Relaxed crystal structures

La3SbN (Pm-3m), relaxed in r2SCAN:
{"group": "Pm-3m", "cell": {"a": 5.079}, "sites": [["La", "3c", 0, 0.5, 0.5], ["Sb", "1a", 0, 0, 0], ["N", "1b", 0.5, 0.5, 0.5]]}

La3SbN (P63/mmc), relaxed in r2SCAN:
{"group": "P6_3/mmc", "cell": {"a": 7.101, "c": 5.994}, "sites": [["La", "6h", 0.8353, 0.6706, 0.25], ["Sb", "2c", "1/3", "2/3", 0.25], ["N", "2a", 0, 0, 0]]}

La3SbN (R-3m), relaxed in r2SCAN:
{"group": "R-3m", "cell": {"a": 7.134, "c": 26.822}, "sites": [["La", "9e", 0.5, 0, 0], ["La", "18h", 0.1638, 0.8362, 0.5561], ["Sb", "3a", 0, 0, 0], ["Sb", "6c", 0, 0, 0.2211], ["N", "3b", 0, 0, 0.5], ["N", "6c", 0, 0, 0.3875]]}

La3SnN (P63/mmc), relaxed in r2SCAN:
{"group": "P6_3/mmc", "cell": {"a": 7.168, "c": 6.08}, "sites": [["La", "6h", 0.8361, 0.6722, 0.25], ["Sn", "2c", "1/3", "2/3", 0.25], ["N", "2a", 0, 0, 0]]}

La3SnN (R-3m), relaxed in r2SCAN:
{"group": "R-3m", "cell": {"a": 7.191, "c": 27.029}, "sites": [["La", "9e", 0.5, 0, 0], ["La", "18h", 0.1639, 0.8361, 0.5562], ["Sn", "3a", 0, 0, 0], ["Sn", "6c", 0, 0, 0.2214], ["N", "3b", 0, 0, 0.5], ["N", "6c", 0, 0, 0.3863]]}

La3SnN (R-3m), relaxed in PBEsol:
{"group": "R-3m", "cell": {"a": 7.081, "c": 26.546}, "sites": [["La", "9e", 0.5, 0, 0], ["La", "18h", 0.1645, 0.8355, 0.5563], ["Sn", "3a", 0, 0, 0], ["Sn", "6c", 0, 0, 0.2217], ["N", "3b", 0, 0, 0.5], ["N", "6c", 0, 0, 0.3875]]}

La3SbN (Cmcm), relaxed in r2SCAN:
{"group": "Cmcm", "cell": {"a": 4.104, "b": 13.074, "c": 10.149}, "sites": [["La", "4c", 0, 0.9478, 0.25], ["La", "8f", 0, 0.6241, 0.0451], ["Sb", "4c", 0, 0.2484, 0.25], ["N", "4a", 0, 0, 0]]}

La3AsN (Cmcm), relaxed in r2SCAN:
{"group": "Cmcm", "cell": {"a": 4.019, "b": 12.671, "c": 9.877}, "sites": [["La", "4c", 0, 0.9385, 0.25], ["La", "8f", 0, 0.6301, 0.0509], ["As", "4c", 0, 0.2479, 0.25], ["N", "4a", 0, 0, 0]]}

La3SbN (Pnma), relaxed in r2SCAN:
{"group": "Pnma", "cell": {"a": 8.934, "b": 4.147, "c": 14.796}, "sites": [["La", "4c", 0.2888, 0.25, 0.1965], ["La", "4c", 0.1767, 0.25, 0.4914], ["La", "4c", 0.0218, 0.25, 0.9032], ["Sb", "4c", 0.418, 0.25, 0.8243], ["N", "4c", 0.1589, 0.25, 0.0536]]}

Ce3SbN (P63/mmc), relaxed in r2SCAN:
{"group": "P6_3/mmc", "cell": {"a": 6.88, "c": 5.869}, "sites": [["Ce", "6h", 0.8333, 0.6666, 0.25], ["Sb", "2c", "1/3", "2/3", 0.25], ["N", "2a", 0, 0, 0]]}

La3AsN (Pnma), relaxed in r2SCAN:
{"group": "Pnma", "cell": {"a": 7.65, "b": 9.922, "c": 6.666}, "sites": [["La", "4c", 0.4751, 0.25, 0.1156], ["La", "8d", 0.3048, 0.0452, 0.6671], ["As", "4c", 0.1068, 0.25, 0.9348], ["N", "4b", 0, 0, 0.5]]}

La3AsN (R-3), relaxed in r2SCAN:
{"group": "R-3", "cell": {"a": 6.866, "c": 20.14}, "sites": [["La", "18f", 0.3334, 0.0282, 0.2385], ["As", "6c", 0, 0, 0.3444], ["N", "6c", 0, 0, 0.1622]]}

La3AuN (Cmcm), relaxed in PBEsol:
{"group": "Cmcm", "cell": {"a": 3.744, "b": 13.14, "c": 9.958}, "sites": [["La", "4c", 0, 0.9419, 0.25], ["La", "8f", 0, 0.6239, 0.0566], ["Au", "4c", 0, 0.2501, 0.25], ["N", "4a", 0, 0, 0]]}

La3SnN (Pm-3m), relaxed in PBEsol:
{"group": "Pm-3m", "cell": {"a": 5.041}, "sites": [["La", "3c", 0, 0.5, 0.5], ["Sn", "1a", 0, 0, 0], ["N", "1b", 0.5, 0.5, 0.5]]}

La3SnN (P63/mmc), relaxed in r2SCAN:
{"group": "P6_3/mmc", "cell": {"a": 7.215, "c": 17.85}, "sites": [["La", "6h", 0.5032, 0.0064, 0.25], ["La", "12k", 0.8339, 0.6678, 0.0826], ["Sn", "2b", 0, 0, 0.25], ["Sn", "4f", "1/3", "2/3", 0.0843], ["N", "2a", 0, 0, 0], ["N", "4f", "1/3", "2/3", 0.8368]]}

La3SnN (Cmcm), relaxed in r2SCAN:
{"group": "Cmcm", "cell": {"a": 3.886, "b": 13.511, "c": 10.444}, "sites": [["La", "4c", 0, 0.9568, 0.25], ["La", "8f", 0, 0.6217, 0.0409], ["Sn", "4c", 0, 0.2521, 0.25], ["N", "4a", 0, 0, 0]]}
